Relaxed structures: Im-3m W(100) on P63/m Nb3Se4(10-10)

10 cells of W(100) on 3 of Nb3Se4(10-10), with [013] along [1-210]; the film is strained by +4.2% and +0.7% in the plane and −1.7% along its normal. The learned potential PET-MAD placed the film on the substrate, for up to three pairs of terminations. DFT then relaxed up to 6 Å on each side of the interface, with the rest of the substrate held and the rest of the film rigid, and the same atoms of each slab alone.

The interface (Nb36Se48W80), relaxed in r2SCAN+rVV10:
164
Lattice="0 10.063 0 -10.4088 0 0 0 0 43.2" pbc="T T F"
Se -9.54 1.86 7.497
Se -6.07 1.86 7.497
Se -2.6 1.86 7.497
Se -7.804 4.972 7.82
Se -4.334 4.972 7.82
Se -0.865 4.972 7.82
Se -7.804 8.7 8.019
Se -4.335 8.7 8.019
Se -0.865 8.7 8.019
Nb -9.538 6.86 8.574
Nb -6.068 6.86 8.574
Nb -2.599 6.86 8.574
Nb -7.805 1.245 9.287
Nb -4.336 1.245 9.287
Nb -0.866 1.245 9.287
Nb -9.543 3.576 9.426
Nb -6.073 3.576 9.426
Nb -2.603 3.576 9.426
Nb -7.806 7.922 10.543
Nb -4.336 7.922 10.543
Nb -0.867 7.922 10.543
Se -9.54 9.981 10.869
Se -6.07 9.981 10.869
Se -2.601 9.981 10.869
Se -9.54 6.017 10.956
Se -6.07 6.017 10.956
Se -2.601 6.017 10.956
Se -7.807 2.945 11.243
Se -4.338 2.945 11.243
Se -0.868 2.945 11.243
Nb -7.807 0.666 12.844
Nb -4.337 0.666 12.844
Nb -0.867 0.666 12.844
Se -7.807 8.146 13.249
Se -4.337 8.146 13.249
Se -0.867 8.146 13.249
Se -9.541 1.917 14.295
Se -6.072 1.917 14.295
Se -2.602 1.917 14.295
Nb -9.541 9.397 14.7
Nb -6.072 9.397 14.7
Nb -2.602 9.397 14.7
Se -9.541 7.041 16.208
Se -6.072 7.041 16.208
Se -2.602 7.041 16.208
Se -7.807 0 16.677
Se -4.337 0 16.677
Se -0.867 0 16.677
Se -7.807 3.927 16.73
Se -4.337 3.927 16.73
Se -0.867 3.927 16.73
Nb -9.541 2.046 17.089
Nb -6.072 2.046 17.089
Nb -2.602 2.046 17.089
Nb -7.807 6.411 18.016
Nb -4.337 6.411 18.016
Nb -0.867 6.411 18.016
Nb -9.527 8.673 18.248
Nb -6.046 8.666 18.242
Nb -2.618 8.671 18.229
Nb -4.307 2.944 19.119
Nb -7.812 2.99 19.156
Nb -0.841 2.972 19.159
Se -6.08 1.112 19.541
Se -2.567 1.079 19.507
Se -9.515 1.109 19.551
Se -2.597 5.011 19.568
Se -6.061 5.014 19.661
Se -9.549 5.062 19.669
Se -7.764 8.064 20.047
Se -0.899 8.068 20.029
Se -4.321 8.031 20.068
Nb -4.223 5.648 21.614
Nb -7.722 5.801 21.57
Nb -1.158 5.833 21.59
Se -4.231 2.981 21.704
Se -0.83 3.139 22.015
Se -7.954 3.357 22.382
Se -9.553 7.251 22.729
Se -2.659 7.352 23.034
Se -5.942 6.764 23.133
Nb -2.694 3.925 23.548
Nb -9.859 4.755 23.53
Nb -5.759 2.886 23.682
W -4.837 4.923 25.039
W -1.688 5.943 24.996
W -3.675 1.851 25.131
W -0.632 2.805 25.082
W -7.878 3.85 25.11
W -2.784 8.853 25.145
W -6.751 0.88 25.207
W -8.908 6.842 25.158
W -9.933 9.991 25.194
W -5.888 7.951 25.272
W -0.622 7.92 26.527
W -1.652 0.836 26.55
W -8.945 1.861 26.573
W -5.8 2.884 26.65
W -2.686 3.909 26.585
W -9.981 4.881 26.589
W -6.874 5.88 26.624
W -3.755 6.926 26.595
W -7.942 8.921 26.583
W -4.763 9.927 26.596
W -1.65 5.905 28.139
W -6.865 0.879 28.2
W -3.724 1.887 28.176
W -0.618 2.882 28.156
W -7.91 3.887 28.177
W -4.768 4.893 28.168
W -8.959 6.906 28.184
W -5.834 7.919 28.212
W -2.7 8.919 28.179
W -10 9.924 28.184
W -1.656 0.876 29.69
W -8.954 1.879 29.694
W -5.815 2.882 29.718
W -2.695 3.893 29.702
W -9.996 4.891 29.704
W -6.868 5.891 29.703
W -3.736 6.902 29.694
W -0.622 7.912 29.677
W -7.914 8.918 29.695
W -4.78 9.927 29.696
W -6.864 0.869 31.276
W -3.742 1.876 31.276
W -0.619 2.882 31.276
W -7.905 3.888 31.276
W -4.783 4.895 31.276
W -1.66 5.901 31.276
W -8.946 6.907 31.276
W -5.824 7.913 31.276
W -2.701 8.92 31.276
W -9.987 9.926 31.276
W -1.66 0.87 32.783
W -8.946 1.877 32.783
W -5.823 2.883 32.783
W -2.701 3.889 32.783
W -9.987 4.895 32.783
W -6.864 5.902 32.783
W -3.741 6.908 32.783
W -0.619 7.914 32.783
W -7.905 8.921 32.783
W -4.782 9.927 32.783
W -6.862 0.871 34.423
W -3.739 1.878 34.423
W -0.617 2.884 34.423
W -7.903 3.89 34.423
W -4.78 4.897 34.423
W -1.658 5.903 34.423
W -8.944 6.909 34.423
W -5.821 7.916 34.423
W -2.699 8.922 34.423
W -9.985 9.928 34.423
W -1.654 0.868 35.753
W -8.94 1.875 35.753
W -5.817 2.881 35.753
W -2.695 3.887 35.753
W -9.981 4.893 35.753
W -6.858 5.9 35.753
W -3.736 6.906 35.753
W -0.613 7.912 35.753
W -7.899 8.918 35.753
W -4.777 9.925 35.753

The strained slab of Im-3m W(100) alone (W80), relaxed in r2SCAN+rVV10:
80
Lattice="0 10.063 0 -10.4088 0 0 0 0 24" pbc="T T F"
W -7.135 0.975 6.727
W -3.451 1.762 6.723
W -0.894 2.992 6.724
W -7.62 3.78 6.727
W -5.056 5.003 6.724
W -1.374 5.787 6.726
W -9.216 7.011 6.726
W -5.54 7.804 6.726
W -2.974 9.032 6.726
W -9.704 9.818 6.725
W -1.606 0.844 8.143
W -8.983 1.898 8.141
W -5.772 2.857 8.14
W -2.739 3.91 8.143
W -9.934 4.869 8.142
W -6.9 5.924 8.142
W -3.691 6.883 8.139
W -0.655 7.935 8.139
W -7.858 8.895 8.141
W -4.823 9.948 8.141
W -6.875 0.87 9.712
W -3.718 1.873 9.711
W -0.629 2.883 9.712
W -7.881 3.885 9.712
W -4.793 4.895 9.711
W -1.636 5.898 9.71
W -8.957 6.909 9.711
W -5.799 7.909 9.711
W -2.711 8.92 9.71
W -9.963 9.922 9.712
W -1.658 0.869 11.246
W -8.934 1.874 11.245
W -5.821 2.882 11.245
W -2.69 3.887 11.245
W -9.984 4.894 11.246
W -6.853 5.899 11.246
W -3.739 6.907 11.245
W -0.608 7.912 11.245
W -7.903 8.919 11.245
W -4.771 9.925 11.245
W -6.857 0.868 12.817
W -3.735 1.875 12.817
W -0.612 2.881 12.817
W -7.898 3.887 12.817
W -4.776 4.894 12.817
W -1.653 5.9 12.817
W -8.939 6.906 12.817
W -5.817 7.912 12.817
W -2.694 8.919 12.817
W -9.98 9.925 12.817
W -1.653 0.869 14.325
W -8.939 1.875 14.325
W -5.816 2.882 14.325
W -2.694 3.888 14.325
W -9.98 4.894 14.325
W -6.857 5.901 14.325
W -3.734 6.907 14.325
W -0.612 7.913 14.325
W -7.898 8.92 14.325
W -4.775 9.926 14.325
W -6.855 0.87 15.965
W -3.732 1.877 15.965
W -0.61 2.883 15.965
W -7.896 3.889 15.965
W -4.773 4.896 15.965
W -1.651 5.902 15.965
W -8.937 6.908 15.965
W -5.814 7.915 15.965
W -2.692 8.921 15.965
W -9.978 9.927 15.965
W -1.647 0.867 17.295
W -8.933 1.873 17.295
W -5.811 2.88 17.295
W -2.688 3.886 17.295
W -9.974 4.892 17.295
W -6.851 5.899 17.295
W -3.729 6.905 17.295
W -0.606 7.911 17.295
W -7.892 8.918 17.295
W -4.77 9.924 17.295

The interface (Nb36Se48W80), relaxed in r2SCAN+rVV10:
164
Lattice="0 10.063 0 -10.4088 0 0 0 0 43.2" pbc="T T F"
Nb -7.804 5.599 7.467
Nb -4.335 5.599 7.467
Nb -0.865 5.599 7.467
Se -7.801 3.124 7.619
Se -4.332 3.124 7.619
Se -0.862 3.124 7.619
Se -9.542 7.002 8.747
Se -6.073 7.002 8.747
Se -2.603 7.002 8.747
Nb -9.536 4.362 9.154
Nb -6.066 4.362 9.154
Nb -2.596 4.362 9.154
Se -9.541 2.028 10.67
Se -6.071 2.028 10.67
Se -2.602 2.028 10.67
Se -7.804 5.046 11.148
Se -4.335 5.046 11.148
Se -0.865 5.046 11.148
Se -7.807 8.973 11.214
Se -4.337 8.973 11.214
Se -0.868 8.973 11.214
Nb -9.542 7.095 11.568
Nb -6.073 7.095 11.568
Nb -2.603 7.095 11.568
Nb -7.805 1.397 12.479
Nb -4.335 1.397 12.479
Nb -0.866 1.397 12.479
Nb -9.541 3.652 12.707
Nb -6.072 3.652 12.707
Nb -2.602 3.652 12.707
Nb -7.807 8.017 13.634
Nb -4.337 8.017 13.634
Nb -0.867 8.017 13.634
Se -9.541 0 14.046
Se -6.072 0 14.046
Se -2.602 0 14.046
Se -9.541 6.136 13.992
Se -6.072 6.136 13.992
Se -2.602 6.136 13.992
Se -7.807 3.022 14.515
Se -4.337 3.022 14.515
Se -0.867 3.022 14.515
Nb -7.807 0.666 16.023
Nb -4.337 0.666 16.023
Nb -0.867 0.666 16.023
Se -7.807 8.146 16.428
Se -4.337 8.146 16.428
Se -0.867 8.146 16.428
Se -9.541 1.917 17.474
Se -6.072 1.917 17.474
Se -2.602 1.917 17.474
Nb -9.541 9.397 17.878
Nb -6.072 9.397 17.878
Nb -2.602 9.397 17.878
Se -9.541 6.916 19.309
Se -6.08 6.878 19.31
Se -2.641 6.877 19.268
Se -7.786 10.008 19.817
Se -4.378 10.047 19.813
Se -0.825 10.021 19.817
Se -7.814 3.86 19.914
Se -0.861 3.745 20.16
Se -4.326 3.807 20.173
Nb -9.445 1.931 20.317
Nb -6.12 1.969 20.32
Nb -2.615 1.917 20.353
Nb -7.816 6.28 21.124
Nb -0.916 6.294 21.084
Nb -4.341 6.353 21.171
Nb -6.097 8.564 21.243
Nb -2.615 8.627 21.189
Nb -9.493 8.588 21.301
Nb -7.925 3.037 22.4
Se -2.499 0.865 22.68
Nb -4.084 2.926 22.675
Se -9.493 1.012 22.785
Nb -0.892 3.025 22.75
Se -9.575 5.046 22.779
Se -2.662 5.098 22.849
Se -6.113 1.248 22.867
Se -0.896 7.995 22.923
Se -6.074 4.938 22.969
Se -4.346 8.277 23.037
Se -7.697 7.912 23.098
W -6.172 3.147 24.965
W -5.152 0.213 25.063
W -2.084 1.211 25.117
W -9.272 2.127 25.074
W -2.954 4.178 25.146
W -7.131 6.113 25.072
W -10.331 5.122 25.157
W -4.018 7.105 25.216
W -8.311 9.192 25.181
W -0.964 8.229 25.332
W -7.222 1.121 26.514
W -4.107 2.145 26.5
W -0.939 3.147 26.529
W -8.245 4.153 26.506
W -6.155 8.177 26.522
W -10.347 0.156 26.583
W -5.106 5.159 26.558
W -1.963 6.183 26.617
W -9.278 7.182 26.573
W -3.06 9.19 26.573
W -5.135 0.138 28.131
W -9.284 2.15 28.148
W -6.166 3.151 28.123
W -7.194 6.166 28.132
W -2.017 1.145 28.157
W -3.028 4.152 28.158
W -10.303 5.158 28.171
W -4.088 7.183 28.179
W -0.958 8.19 28.221
W -8.239 9.184 28.16
W -4.091 2.146 29.645
W -8.234 4.154 29.648
W -10.323 0.14 29.67
W -7.202 1.141 29.65
W -0.954 3.151 29.659
W -5.128 5.16 29.659
W -2.003 6.165 29.68
W -9.274 7.173 29.672
W -6.165 8.182 29.657
W -3.054 9.202 29.67
W -5.123 0.133 31.247
W -2 1.139 31.247
W -9.286 2.146 31.247
W -6.164 3.152 31.247
W -3.041 4.158 31.247
W -10.327 5.165 31.247
W -7.204 6.171 31.247
W -4.082 7.177 31.247
W -0.959 8.184 31.247
W -8.245 9.19 31.247
W -10.327 0.134 32.754
W -7.204 1.14 32.754
W -4.081 2.147 32.754
W -0.959 3.153 32.754
W -8.245 4.159 32.754
W -5.122 5.165 32.754
W -2 6.172 32.754
W -9.286 7.178 32.754
W -6.163 8.184 32.754
W -3.04 9.191 32.754
W -5.12 0.135 34.395
W -1.998 1.142 34.395
W -9.284 2.148 34.395
W -6.161 3.154 34.395
W -3.038 4.16 34.395
W -10.325 5.167 34.395
W -7.202 6.173 34.395
W -4.079 7.179 34.395
W -0.957 8.186 34.395
W -8.243 9.192 34.395
W -10.321 0.132 35.724
W -7.198 1.138 35.724
W -4.076 2.145 35.724
W -0.953 3.151 35.724
W -8.239 4.157 35.724
W -5.117 5.163 35.724
W -1.994 6.17 35.724
W -9.28 7.176 35.724
W -6.158 8.182 35.724
W -3.035 9.189 35.724
